Relaxed structures from a DFT study of interstitial H in amorphous In-Ga-Zn oxide (In:Ga:Zn = 3:1:2)

They can include metastable forms and reference structures, such as a clean host or a free molecule. Learned potentials proposed many of the starting structures, and made any amorphous part.

A periodic cell (Ga12HIn36O96Zn24, charge -1), relaxed in r2SCAN:
169
Lattice="12.8884 0 0 0 12.8884 0 0 0 12.8884" pbc="T T T"
In 10.46 2.08 0.015
In 1.395 5.508 0.038
Zn 3.365 1.077 0.072
In 0.525 12.445 0.151
O 9.021 0.426 0.318
In 9.027 5.013 0.336
O 4.259 2.826 0.518
In 6.379 2.836 0.486
O 10.495 6.934 0.537
O 12.694 9.714 0.503
O 8.509 2.889 0.816
O 0.048 4.421 1.143
O 4.788 10.449 1.116
H 7.968 6.338 1.224
O 1.88 1.032 1.265
Zn 6.352 5.831 1.323
O 0.539 7.086 1.258
O 5.287 7.412 1.426
Zn 11.192 10.714 1.351
In 6.465 9.213 1.463
Ga 5.669 12.25 1.451
In 0.253 2.425 1.611
O 7.356 11.401 1.594
In 1.411 8.965 1.72
O 8.444 8.626 1.815
O 12.352 12.337 1.909
O 6.541 1.139 2.029
Ga 8.408 1.405 1.998
In 11.81 5.937 2.11
O 2.169 10.888 2.109
O 11.1 2.177 2.232
O 5.999 4.189 2.236
Zn 4.118 3.61 2.401
O 9.871 5.069 2.356
O 2.915 5.078 2.736
Zn 2.833 1.067 2.996
In 9.07 7.045 2.961
O 4.58 12.364 2.972
O 9.172 0.221 3.175
O 2.897 8.37 3.22
In 4.002 10.296 3.178
O 10.555 10.78 3.177
Zn 11.081 0.364 3.317
In 8.476 10.953 3.397
O 1.164 2.501 3.466
O 11.03 7.41 3.498
O 6.042 9.602 3.48
In 0.744 11.644 3.502
O 8.311 2.804 3.58
O 0.261 9.567 3.686
O 4.154 2.242 3.811
In 10.328 3.59 3.855
O 12.275 4.893 3.93
In 3.822 6.554 3.914
In 5.687 0.795 4.062
In 1.398 4.555 4.084
O 7.497 6.223 4.061
In 6.8 4.086 4.214
O 8.822 9.095 4.513
In 11.074 9.299 4.538
O 2.209 12.862 4.466
O 12.397 0.02 4.767
O 7.364 12.188 4.769
Zn 8.459 1.167 4.858
In 6.875 8.312 4.861
O 4.958 4.807 4.952
O 1.927 6.482 5.041
In 1.6 8.729 5.063
O 10.207 1.891 5.226
Zn 11.592 6.278 5.202
O 3.521 10.207 5.245
In 0.943 1.698 5.391
O 6.639 1.935 5.528
O 10.166 5.015 5.479
O 4.901 7.483 5.49
Zn 3.786 3.514 5.918
O 1.87 3.631 5.895
Zn 8.624 5.825 5.956
O 12.087 7.973 5.963
O 1.09 10.595 6.263
In 2.94 11.956 6.258
Ga 6.721 11.497 6.368
O 5.168 12.565 6.396
O 7.456 7.156 6.537
O 6.445 9.704 6.507
O 10.906 10.496 6.506
O 7.27 4.429 6.558
Zn 4.378 9.069 6.568
O 12.438 2.76 6.691
In 5.683 5.873 6.775
In 12.518 12.024 6.758
Ga 10.754 2.11 6.934
O 1.419 0.476 7.019
Ga 5.651 1.395 7.022
O 2.314 8.297 7.022
In 2.157 6.235 7.15
O 3.968 2.028 7.169
O 3.864 5.087 7.449
Zn 11.011 8.622 7.438
Zn 9.733 11.678 7.476
O 11.048 0.41 7.688
O 7.879 12.074 7.678
O 0.408 5.516 7.943
O 9.59 2.95 8.046
Ga 7.85 3.511 8.038
Ga 0.38 3.678 8.036
In 7.314 8.457 8.111
In 1.038 9.531 8.116
O 6.569 2.183 8.442
O 9.432 8.143 8.406
O 3.092 11.835 8.421
O 4.617 9.113 8.493
In 2.664 1.154 8.661
O 6.131 6.661 8.795
O 12.797 11.226 8.8
O 1.944 3.198 9.001
O 12.337 8.484 8.978
Zn 3.254 4.637 9.291
Zn 4.443 7.419 9.437
Ga 3.764 10.444 9.396
O 12.141 3.202 9.499
Zn 12.602 6.506 9.47
O 2.733 6.587 9.512
O 10.02 11.521 9.493
O 8.049 4.397 9.639
Zn 8.046 11.399 9.562
O 10.812 5.821 9.657
O 7.337 9.667 9.669
In 11.483 0.304 9.814
O 0.848 0.776 9.89
Ga 5.59 2.464 10.027
In 10.167 3.828 9.986
Ga 9.732 7.225 9.967
O 2.092 9.715 9.957
O 4.329 1.117 10.073
In 11.423 10.181 10.205
O 4.884 4.168 10.323
Zn 1.247 11.729 10.295
In 6.707 5.725 10.635
O 10.081 1.603 10.741
In 0.663 2.596 10.887
Zn 2.067 7.948 10.858
O 4.697 10.773 10.928
O 10.64 8.493 11.11
Zn 6.098 9.364 11.053
Zn 5.448 12.622 11.06
O 8.413 6.932 11.234
O 7.448 12.204 11.23
Zn 8.316 1.073 11.316
O 0.52 6.8 11.312
O 5.273 7.565 11.293
O 12.253 11.798 11.325
O 6.687 2.051 11.422
O 1.943 3.75 11.893
Zn 3.87 4.105 12.024
O 2.25 12.056 11.98
O 10.402 4.032 12.072
O 6.811 4.84 12.523
O 7.323 9.681 12.476
O 12.533 1.615 12.568
In 12.127 7.9 12.551
Zn 3.457 10.672 12.606
O 3.409 5.844 12.716
In 9.064 8.487 12.675
O 2.784 8.68 12.673
Ga 4.197 7.465 12.821
Ga 8.318 11.497 12.822
O 4.947 0.084 12.858
O 9.865 10.506 12.86

A periodic cell (Ga12HIn36O96Zn24, charge -1), relaxed in HSE06:
169
Lattice="12.8884 0 0 0 12.8884 0 0 0 12.8884" pbc="T T T"
In 10.465 2.063 0.007
O 9.852 10.482 -0.001
Zn 3.381 1.089 0.103
In 0.518 12.489 0.143
O 9.034 0.415 0.327
In 9.035 4.97 0.354
O 4.273 2.839 0.506
In 6.383 2.833 0.477
O 10.501 6.918 0.52
O 12.694 9.683 0.526
O 8.507 2.87 0.814
O 0.057 4.428 1.116
O 4.793 10.439 1.125
H 8 6.282 1.204
O 0.542 7.078 1.248
O 1.872 1.063 1.264
Zn 6.341 5.825 1.273
O 5.308 7.414 1.369
Zn 11.206 10.702 1.351
In 6.466 9.204 1.47
Ga 5.669 12.22 1.466
In 0.249 2.451 1.616
O 7.368 11.387 1.614
In 1.408 8.951 1.734
O 8.412 8.54 1.786
O 12.376 12.324 1.903
O 6.55 1.132 2.019
Ga 8.409 1.389 1.988
In 11.825 5.934 2.098
O 2.177 10.855 2.141
O 11.107 2.177 2.222
O 6.012 4.196 2.219
O 9.901 5.049 2.348
Zn 4.131 3.627 2.399
O 2.931 5.077 2.801
In 9.078 7.002 2.934
Zn 2.794 1.093 3.017
O 4.622 12.325 3.002
O 9.18 0.244 3.189
O 2.882 8.354 3.243
In 4.002 10.278 3.186
O 10.559 10.791 3.177
Zn 11.097 0.361 3.302
In 8.496 10.998 3.417
O 1.14 2.502 3.476
O 11.014 7.412 3.467
O 5.999 9.53 3.474
In 0.748 11.636 3.503
O 8.304 2.825 3.586
O 0.261 9.57 3.706
O 4.164 2.227 3.762
In 10.324 3.587 3.856
O 12.297 4.905 3.908
In 5.691 0.81 4.036
In 3.796 6.555 3.973
In 1.401 4.551 4.113
O 7.526 6.215 4.066
In 6.799 4.107 4.19
O 8.81 9.14 4.489
In 11.06 9.297 4.518
O 2.203 12.852 4.468
O 12.406 0.021 4.766
O 7.361 12.191 4.772
Zn 8.453 1.196 4.861
In 6.897 8.314 4.859
O 4.982 4.796 4.973
O 1.92 6.48 5.081
In 1.604 8.746 5.071
O 10.202 1.914 5.241
Zn 11.585 6.284 5.17
O 3.506 10.208 5.25
In 0.936 1.694 5.398
O 6.625 1.914 5.523
O 10.171 5.015 5.452
O 4.914 7.47 5.503
O 1.875 3.6 5.887
O 12.031 7.983 5.94
Zn 3.787 3.542 5.979
Zn 8.618 5.799 5.952
O 1.086 10.61 6.275
In 2.933 11.954 6.259
Ga 6.723 11.499 6.369
O 5.167 12.548 6.433
O 7.467 7.161 6.528
O 6.457 9.701 6.499
O 10.907 10.519 6.494
O 7.274 4.428 6.584
Zn 4.401 9.079 6.553
O 12.445 2.759 6.707
In 5.7 5.873 6.777
In 12.516 12.029 6.753
Ga 10.76 2.118 6.944
O 1.425 0.477 7.014
Ga 5.654 1.381 7.024
O 2.277 8.316 7.024
O 3.984 2.03 7.189
In 2.16 6.274 7.185
O 3.862 5.12 7.447
Zn 11 8.658 7.427
Zn 9.741 11.694 7.483
O 11.06 0.418 7.696
O 7.884 12.065 7.675
Ga 0.385 3.685 8.043
O 0.427 5.519 7.953
O 9.598 2.956 8.059
Ga 7.853 3.503 8.055
In 7.324 8.452 8.101
In 1.033 9.56 8.12
O 6.572 2.178 8.444
O 9.427 8.165 8.409
O 3.082 11.84 8.42
O 4.586 9.12 8.479
In 2.667 1.151 8.657
O 6.145 6.658 8.786
O 12.785 11.241 8.802
O 1.946 3.186 8.986
O 12.333 8.507 8.963
Zn 3.254 4.633 9.284
Zn 4.457 7.426 9.425
Ga 3.759 10.452 9.391
O 12.152 3.246 9.516
Zn 12.583 6.519 9.46
O 2.74 6.596 9.509
O 10.025 11.511 9.498
O 8.059 4.392 9.649
O 7.288 9.678 9.634
Zn 8.047 11.387 9.561
O 10.796 5.836 9.663
In 11.481 0.282 9.816
O 0.839 0.784 9.895
O 2.082 9.731 9.949
Ga 5.587 2.454 10.028
In 10.175 3.84 9.986
Ga 9.734 7.251 9.965
O 4.33 1.11 10.068
In 11.429 10.181 10.199
O 4.88 4.155 10.316
Zn 1.244 11.735 10.307
In 6.728 5.73 10.624
O 10.097 1.583 10.746
In 0.659 2.596 10.879
Zn 2.06 7.964 10.851
O 4.687 10.772 10.924
O 10.648 8.508 11.113
Zn 6.101 9.363 11.057
Zn 5.444 12.619 11.082
O 8.395 6.977 11.202
O 7.459 12.193 11.239
Zn 8.32 1.06 11.326
O 0.505 6.825 11.306
O 5.265 7.562 11.277
O 12.249 11.793 11.331
O 6.68 2.034 11.425
O 1.931 3.781 11.842
Zn 3.862 4.119 12.02
O 2.23 12.051 12.003
O 10.38 4.006 12.068
O 6.82 4.826 12.495
O 7.323 9.681 12.485
O 12.537 1.631 12.573
In 12.117 7.9 12.559
Zn 3.456 10.669 12.612
O 3.387 5.846 12.732
In 9.057 8.473 12.673
O 2.783 8.677 12.668
Ga 4.189 7.462 12.801
Ga 8.315 11.477 12.83
O 4.938 0.063 12.882
In 1.373 5.52 12.879

A periodic cell (Ga12HIn36O96Zn24, charge +1), relaxed in r2SCAN:
169
Lattice="12.8884 0 0 0 12.8884 0 0 0 12.8884" pbc="T T T"
Ga 4.195 7.399 0.008
Zn 3.511 1.204 0.134
In 10.503 2.112 0.064
O 3.375 5.803 0.054
O 9.801 10.343 0.132
In 0.603 12.35 0.164
O 9.125 0.269 0.252
O 10.571 6.918 0.398
O 12.691 9.854 0.439
O 4.41 2.886 0.533
In 6.543 3.032 0.561
O 8.619 2.75 0.91
O 4.809 10.432 1.122
O 1.954 1.06 1.219
O 0.492 7.195 1.161
O 0.263 4.517 1.4
O 7.987 7.607 1.425
Zn 11.185 10.814 1.366
Ga 5.67 12.241 1.425
In 6.42 9.109 1.458
In 0.316 2.419 1.579
In 1.409 9.073 1.621
O 7.387 11.428 1.588
Zn 6.535 6.022 1.695
O 5.075 7.383 1.684
Ga 8.387 1.111 1.785
O 12.333 12.417 1.892
O 6.543 1.114 2.017
In 11.78 6.016 1.991
O 2.118 11.026 2.043
O 9.572 5.12 2.082
H 9.056 4.288 2.243
O 11.186 2.276 2.286
O 6.122 4.203 2.327
Zn 4.264 3.618 2.424
O 3.059 5.042 2.774
Zn 2.905 0.974 2.947
O 4.56 12.432 2.936
In 3.964 10.387 3.145
O 2.803 8.546 3.159
O 10.439 10.896 3.164
O 9.146 0.369 3.252
Zn 11.084 0.474 3.325
In 9.009 7.016 3.28
O 11.018 7.511 3.265
O 6.1 9.75 3.414
O 1.15 2.521 3.484
In 8.38 11.057 3.457
In 0.721 11.719 3.494
In 3.832 6.749 3.583
O 0.178 9.672 3.603
O 8.484 3.184 3.703
O 7.091 6.383 3.743
O 4.16 2.214 3.829
In 1.333 4.608 3.816
O 12.133 4.953 3.916
In 10.469 3.658 4.031
In 5.739 0.787 4.092
O 8.753 9.004 4.265
In 6.901 4.264 4.368
In 11.04 9.398 4.438
O 2.198 0.017 4.464
O 1.712 6.573 4.7
O 12.377 0.064 4.793
Zn 8.485 1.458 4.805
In 6.702 8.36 4.8
O 7.318 12.234 4.796
Zn 11.577 6.461 5.036
In 1.475 8.745 4.977
O 5.034 4.681 5.141
O 9.803 5.645 5.091
O 3.544 10.261 5.217
O 10.278 1.989 5.313
O 4.762 7.463 5.326
In 0.944 1.739 5.389
O 6.697 2.03 5.519
Zn 3.777 3.264 5.542
O 1.949 3.9 5.76
O 12.049 8.096 5.846
O 1.087 10.583 6.228
In 2.95 11.975 6.241
O 5.163 12.703 6.346
O 7.263 7.226 6.436
Ga 6.657 11.557 6.392
Zn 4.187 8.948 6.489
O 6.39 9.766 6.459
O 10.815 10.522 6.487
O 12.505 2.847 6.707
O 7.477 4.61 6.737
In 2.088 5.972 6.673
Zn 8.842 6.134 6.66
In 5.661 5.843 6.774
In 12.529 12.018 6.761
O 2.22 8.136 6.903
O 1.448 0.516 7.007
Ga 5.675 1.524 7.024
Ga 10.838 2.128 7.029
O 3.98 2.147 7.152
Zn 10.924 8.663 7.356
Zn 9.697 11.753 7.487
O 11.088 0.424 7.73
O 3.828 5.613 7.716
O 7.822 12.042 7.731
O 0.533 5.514 7.979
In 1.024 9.424 8.036
O 9.663 3.049 8.069
Ga 0.411 3.69 8.137
O 9.357 7.666 8.082
In 7.097 8.487 8.066
Ga 7.892 3.566 8.171
O 4.641 9.001 8.402
O 3.175 11.822 8.382
O 6.588 2.249 8.483
In 2.735 1.163 8.646
O 12.847 11.175 8.747
O 6.181 6.656 8.851
O 12.233 8.477 8.864
O 2.002 3.202 9.039
Zn 4.316 7.223 9.167
Ga 3.788 10.368 9.314
Zn 3.187 4.715 9.38
Zn 12.66 6.54 9.431
O 12.184 3.102 9.531
O 10.007 11.544 9.482
Zn 8.035 11.311 9.574
O 10.89 5.781 9.658
O 7.562 9.47 9.735
O 8.088 4.387 9.812
Ga 9.761 7.174 9.84
O 2.116 9.65 9.841
In 11.488 0.343 9.867
O 0.916 0.748 9.864
In 10.241 3.797 10.03
O 4.397 1.13 10.066
Ga 5.641 2.496 10.115
O 2.884 6.501 10.107
In 11.447 10.21 10.112
Zn 1.268 11.694 10.225
O 4.928 4.199 10.423
In 6.636 5.757 10.729
O 10.075 1.631 10.783
O 4.772 10.686 10.822
In 0.746 2.521 10.916
Zn 2.117 8.026 10.957
O 10.554 8.537 10.977
Zn 6.136 9.254 11.021
Zn 5.433 12.573 10.999
O 8.527 6.822 11.209
O 7.441 12.18 11.211
Zn 8.316 1.05 11.326
O 0.463 6.902 11.272
O 12.232 11.807 11.296
O 6.752 2.13 11.518
O 5.441 7.496 11.529
O 2.227 11.909 11.9
O 1.909 3.759 11.966
O 10.568 4.048 12.106
Zn 3.839 4.161 12.084
In 12.107 8.061 12.458
O 7.301 9.683 12.514
Zn 3.559 10.701 12.55
O 12.557 1.605 12.58
In 9.004 8.434 12.598
O 2.836 8.7 12.715
O 7.054 5.076 12.761
In 9.152 5.324 12.805
In 1.343 5.593 12.833
Ga 8.299 11.405 12.787
O 4.876 12.841 12.803

A periodic cell (Ga12HIn36O96Zn24, charge +1), relaxed in HSE06:
169
Lattice="12.8884 0 0 0 12.8884 0 0 0 12.8884" pbc="T T T"
In 10.509 2.125 0.078
O 3.344 5.803 0.082
O 9.779 10.331 0.132
In 0.574 12.429 0.143
Zn 3.522 1.23 0.165
O 9.127 0.248 0.262
O 10.563 6.925 0.392
O 12.675 9.818 0.438
O 4.433 2.904 0.545
In 6.56 3.039 0.561
O 8.617 2.714 0.919
O 0.495 7.19 1.142
O 4.803 10.436 1.123
O 1.956 1.098 1.249
O 0.2 4.517 1.294
Zn 11.188 10.795 1.348
O 7.98 7.618 1.414
Ga 5.66 12.226 1.437
In 6.399 9.102 1.453
In 0.326 2.459 1.598
In 1.399 9.073 1.604
O 7.382 11.415 1.597
Zn 6.538 6.031 1.679
O 5.064 7.373 1.666
Ga 8.38 1.078 1.783
O 12.339 12.401 1.879
O 6.544 1.092 2.033
In 11.794 6.025 1.973
O 9.572 5.135 2.065
O 2.12 11.003 2.066
O 11.198 2.276 2.275
O 6.136 4.21 2.321
H 9.062 4.313 2.259
Zn 4.282 3.618 2.45
O 3.068 5.032 2.847
Zn 2.93 0.939 2.965
O 4.561 12.417 2.952
O 2.774 8.545 3.149
In 3.952 10.375 3.145
In 9.015 7.04 3.247
O 11.015 7.516 3.243
O 10.438 10.886 3.152
O 9.142 0.381 3.275
Zn 11.089 0.483 3.305
O 6.033 9.678 3.403
In 8.399 11.055 3.447
O 1.112 2.562 3.522
In 0.714 11.714 3.479
In 3.809 6.782 3.558
O 0.177 9.682 3.624
O 8.507 3.236 3.713
O 7.12 6.389 3.732
O 4.174 2.193 3.838
In 1.354 4.618 3.902
O 12.156 4.968 3.878
In 10.486 3.694 4.039
In 5.756 0.763 4.097
O 8.735 9.007 4.237
In 6.917 4.297 4.342
In 11.045 9.403 4.427
O 2.174 0.004 4.466
O 1.697 6.593 4.729
O 12.373 0.055 4.788
Zn 8.514 1.521 4.796
In 6.697 8.34 4.793
O 7.272 12.157 4.758
Zn 11.583 6.477 5.006
In 1.481 8.765 4.983
O 9.827 5.646 5.087
O 5.097 4.625 5.193
O 3.511 10.25 5.212
O 10.304 2.044 5.321
O 4.755 7.434 5.305
In 0.922 1.707 5.383
O 6.728 1.967 5.527
Zn 3.793 3.243 5.563
O 1.982 3.926 5.807
O 12.016 8.112 5.831
O 1.078 10.588 6.248
In 2.939 11.966 6.24
O 7.255 7.213 6.43
Ga 6.649 11.522 6.375
O 5.166 12.675 6.354
Zn 4.194 8.933 6.474
O 6.376 9.732 6.455
O 10.814 10.539 6.472
Zn 8.844 6.124 6.649
O 12.53 2.842 6.717
In 2.111 6.003 6.691
O 7.504 4.609 6.771
In 5.682 5.82 6.79
In 12.523 12.013 6.76
O 2.204 8.156 6.905
O 1.453 0.513 6.999
Ga 5.699 1.488 7.031
Ga 10.859 2.142 7.039
O 4.007 2.111 7.159
Zn 10.914 8.679 7.346
Zn 9.698 11.765 7.483
O 11.098 0.432 7.73
O 3.846 5.637 7.723
O 7.817 12.01 7.707
O 0.561 5.523 7.982
In 1.016 9.438 8.04
O 9.675 3.033 8.093
Ga 0.444 3.7 8.129
O 9.349 7.679 8.084
In 7.098 8.47 8.058
Ga 7.905 3.554 8.193
O 4.62 9.003 8.4
O 3.173 11.826 8.374
O 6.598 2.241 8.489
In 2.742 1.161 8.64
O 12.831 11.181 8.75
O 6.196 6.653 8.858
O 12.226 8.495 8.851
O 2.021 3.194 9.024
Zn 4.328 7.224 9.172
Ga 3.78 10.372 9.306
Zn 3.201 4.717 9.384
Zn 12.641 6.545 9.412
O 12.208 3.157 9.535
O 10.005 11.538 9.473
Zn 8.028 11.304 9.564
O 10.873 5.792 9.657
O 7.529 9.471 9.715
O 8.099 4.38 9.827
Ga 9.756 7.189 9.838
O 2.105 9.664 9.833
In 11.473 0.325 9.864
O 0.907 0.76 9.864
In 10.255 3.802 10.032
O 4.405 1.129 10.06
Ga 5.648 2.49 10.121
O 2.905 6.501 10.131
In 11.441 10.213 10.106
Zn 1.254 11.703 10.233
O 4.942 4.193 10.435
In 6.649 5.753 10.728
O 10.101 1.621 10.801
O 4.751 10.688 10.82
In 0.742 2.528 10.904
Zn 2.111 8.034 10.945
O 10.556 8.548 10.972
Zn 6.121 9.253 11.02
Zn 5.424 12.571 11.019
O 8.53 6.833 11.209
O 7.446 12.174 11.211
O 0.454 6.915 11.258
O 12.217 11.809 11.292
Zn 8.326 1.045 11.35
O 6.756 2.127 11.527
O 5.44 7.481 11.532
O 1.916 3.773 11.915
O 2.19 11.916 11.925
O 10.53 4.038 12.099
Zn 3.842 4.175 12.099
In 12.097 8.047 12.451
O 7.286 9.675 12.519
O 12.57 1.627 12.594
In 8.992 8.438 12.593
Zn 3.539 10.706 12.554
O 2.833 8.697 12.71
O 7.074 5.073 12.755
In 9.158 5.341 12.797
In 1.324 5.592 12.787
Ga 8.285 11.394 12.789
O 4.864 12.845 12.824
Ga 4.179 7.386 12.883

A periodic cell (Ga12HIn36O96Zn24, charge +1), relaxed in r2SCAN:
169
Lattice="12.8884 0 0 0 12.8884 0 0 0 12.8884" pbc="T T T"
In 10.501 2.043 0.005
Ga 4.158 7.358 0.021
Zn 3.546 1.24 0.121
In 9.2 5.243 0.138
O 3.345 5.763 0.119
In 0.546 12.312 0.098
O 9.166 0.226 0.17
O 9.789 10.303 0.174
O 10.574 6.974 0.371
O 12.695 9.871 0.419
O 4.452 2.901 0.534
In 6.594 3.004 0.589
O 8.659 2.68 1.023
O 0.49 7.206 1.148
O 4.821 10.403 1.125
O 1.995 1.022 1.192
O 7.969 7.548 1.41
In 6.376 9.015 1.433
Zn 11.168 10.806 1.391
Ga 5.644 12.226 1.394
In 0.409 2.409 1.469
O 0.278 4.525 1.472
In 1.409 9.079 1.609
O 7.425 11.577 1.556
Ga 8.333 0.936 1.697
Zn 6.526 5.993 1.712
O 5.032 7.335 1.717
O 12.34 12.361 1.866
O 6.494 1.137 1.956
In 11.777 6.095 2.022
O 2.164 11.002 2.029
O 11.266 2.102 2.089
O 9.821 5.193 2.193
Zn 4.266 3.612 2.415
O 6.15 4.169 2.375
O 3.054 5.004 2.833
Zn 2.94 0.954 2.925
O 4.572 12.427 2.92
In 9.027 7.019 3.244
O 2.755 8.562 3.208
In 3.976 10.385 3.158
O 10.352 11.014 3.193
O 9.056 0.545 3.299
O 11.029 7.575 3.335
Zn 10.993 0.312 3.408
O 1.111 2.492 3.441
In 10.482 3.492 3.408
O 6.182 9.746 3.368
In 0.759 11.721 3.447
In 8.265 10.985 3.455
In 3.768 6.75 3.585
O 0.115 9.702 3.564
O 4.183 2.203 3.823
In 1.252 4.578 3.77
O 7.097 6.427 3.75
O 12.041 4.907 3.955
In 5.785 0.789 4.059
O 8.754 8.995 4.263
O 2.213 0.02 4.438
O 8.696 3.659 4.37
In 6.821 4.347 4.387
In 10.99 9.453 4.445
O 1.592 6.546 4.668
O 7.227 12.19 4.75
In 6.689 8.351 4.817
O 12.408 12.875 4.772
Zn 8.566 1.708 4.851
Zn 11.632 6.448 5.035
In 1.32 8.687 4.96
O 10.484 1.934 5.098
H 9.423 5.04 5.137
O 4.992 4.691 5.217
O 3.681 10.334 5.226
In 0.918 1.718 5.347
O 9.719 5.964 5.35
O 4.734 7.462 5.294
O 6.723 2.052 5.495
Zn 3.746 3.237 5.51
O 1.937 3.9 5.717
O 12.066 8.106 5.85
O 1.122 10.555 6.194
In 2.97 11.985 6.226
O 6.372 9.791 6.447
Ga 6.618 11.578 6.377
O 5.153 12.753 6.377
O 7.154 7.275 6.514
Zn 4.112 8.919 6.452
O 10.812 10.512 6.46
In 2.064 5.931 6.627
O 12.557 2.81 6.73
In 12.553 11.997 6.73
In 5.622 5.844 6.849
O 2.202 8.105 6.846
Ga 10.849 2.146 6.868
O 7.457 4.693 6.863
O 1.482 0.512 6.973
Ga 5.689 1.56 7.012
Zn 8.728 6.255 6.984
O 4.005 2.212 7.176
Zn 10.917 8.661 7.352
Zn 9.691 11.784 7.424
O 11.087 0.436 7.637
O 7.818 12.054 7.692
O 3.775 5.666 7.755
O 9.691 3.036 7.978
O 0.547 5.502 7.989
In 1.029 9.397 8.004
In 6.945 8.565 8.11
Ga 7.921 3.534 8.178
Ga 0.407 3.68 8.155
O 9.335 7.752 8.152
O 4.616 8.97 8.381
O 3.155 11.803 8.392
O 6.611 2.227 8.491
In 2.755 1.167 8.618
O 12.856 11.159 8.7
O 12.237 8.47 8.849
O 6.163 6.661 8.936
O 2.01 3.204 9.067
Zn 4.293 7.211 9.211
Ga 3.775 10.346 9.31
Zn 3.199 4.709 9.394
Zn 12.634 6.534 9.412
O 10.001 11.556 9.416
Zn 8.034 11.32 9.526
O 12.189 3.119 9.559
O 10.86 5.785 9.598
In 11.485 0.366 9.778
O 0.917 0.745 9.799
O 8.114 4.339 9.828
O 7.516 9.501 9.768
O 2.115 9.59 9.807
Ga 9.752 7.183 9.882
In 10.239 3.802 10.027
O 4.402 1.125 10.063
Ga 5.657 2.485 10.125
In 11.433 10.219 10.06
O 2.944 6.455 10.24
Zn 1.27 11.699 10.16
O 4.942 4.184 10.444
O 10.061 1.625 10.72
In 6.688 5.737 10.78
O 4.754 10.657 10.821
In 0.774 2.495 10.895
Zn 2.095 8.01 10.962
O 10.552 8.564 10.961
Zn 5.422 12.547 10.973
Zn 6.119 9.243 11.072
O 8.538 6.797 11.236
O 12.194 11.822 11.225
O 7.429 12.157 11.185
Zn 8.314 1.02 11.253
O 0.448 6.873 11.263
O 6.765 2.101 11.532
O 5.489 7.482 11.641
O 2.175 11.84 11.858
O 1.889 3.682 12.071
O 10.548 4.011 12.117
Zn 3.829 4.16 12.086
In 12.111 8.085 12.428
O 12.582 1.553 12.514
In 9.005 8.395 12.603
O 7.302 9.676 12.555
Zn 3.544 10.713 12.564
O 2.825 8.68 12.723
Ga 8.303 11.369 12.75
O 7.098 5.036 12.814
In 1.313 5.572 12.842
O 4.813 12.78 12.771
